Relaxed structures: InAs/In0.625Ga0.375As on InP(001)

Each layer is strained to the substrate's lattice, and an alloy is one quasirandom cell.

A superlattice of the two layers (As48Ga7In41), relaxed in r2SCAN:
96
Lattice="8.3226 0 0 0 8.3226 0 0 0 36.8325" pbc="T T T"
In 0.013 0 0.836
In 4.152 0 0.889
In 0.014 4.161 0.885
In 4.152 4.161 0.895
As 2.067 0 2.446
As 6.258 0 2.422
As 6.248 4.161 2.442
As 2.08 4.161 2.466
In 2.079 2.075 4.021
In 6.249 2.075 4.004
In 2.079 6.248 4.021
In 6.249 6.247 4.004
As 4.168 2.078 5.577
As 8.32 2.08 5.584
As 4.168 6.245 5.577
As 8.32 6.243 5.584
In 4.165 0 7.149
In 4.165 4.161 7.146
In 0 0 7.151
In 0 4.161 7.151
As 2.082 0 8.714
As 6.244 0 8.718
As 2.082 4.161 8.717
As 6.244 4.161 8.721
In 2.078 2.078 10.285
In 6.247 2.078 10.287
In 2.078 6.245 10.285
In 6.247 6.245 10.287
As 4.163 2.078 11.846
As 4.163 6.245 11.846
As 0.001 2.069 11.862
As 0.001 6.254 11.862
In 4.164 0 13.416
In -0.001 4.161 13.413
In 4.164 4.161 13.406
In 0 0 13.456
As 2.103 0 15.006
As 6.222 0 15.014
As 2.085 4.161 14.968
As 6.239 4.161 14.976
In 2.105 2.098 16.554
In 6.219 2.098 16.565
In 2.105 6.224 16.554
In 6.219 6.225 16.565
As 0.006 2.078 18.086
As 0.006 6.245 18.086
As 4.155 2.171 18.173
As 4.155 6.152 18.173
In 0.01 0 19.65
In 4.15 0 19.649
In 0.011 4.161 19.642
Ga 4.154 4.161 19.61
As 2.199 4.161 21.097
As 6.128 4.161 21.057
As 2.08 0 21.231
As 6.241 0 21.191
In 2.124 2.123 22.739
In 6.199 2.124 22.685
In 2.124 6.2 22.739
In 6.199 6.199 22.685
As 8.297 2.19 24.225
As 8.297 6.133 24.225
As 4.191 2.079 24.345
As 4.191 6.244 24.345
Ga 4.203 0 25.699
In 8.274 0 25.675
Ga 4.192 4.161 25.68
Ga 8.274 4.161 25.665
As 2.071 4.161 26.934
As 2.181 0 27.048
As 6.232 4.161 27.108
As 6.133 0 27.222
In 2.115 2.122 28.541
Ga 6.199 2.12 28.541
In 2.115 6.201 28.541
Ga 6.199 6.203 28.541
As 8.219 2.083 29.923
As 8.219 6.24 29.923
As 4.259 2.194 30.05
As 4.259 6.129 30.05
In 4.204 0 31.495
In 8.275 0 31.486
Ga 4.215 4.161 31.522
In 8.287 4.161 31.491
As 2.179 4.161 32.912
As 2.076 0 32.997
As 6.158 4.161 33.011
As 6.243 0 33.098
In 2.103 2.104 34.538
In 2.103 6.219 34.538
In 6.226 2.105 34.613
In 6.226 6.218 34.613
As 0.024 2.105 36.121
As 0.024 6.218 36.121
As 4.142 2.084 36.162
As 4.142 6.239 36.162
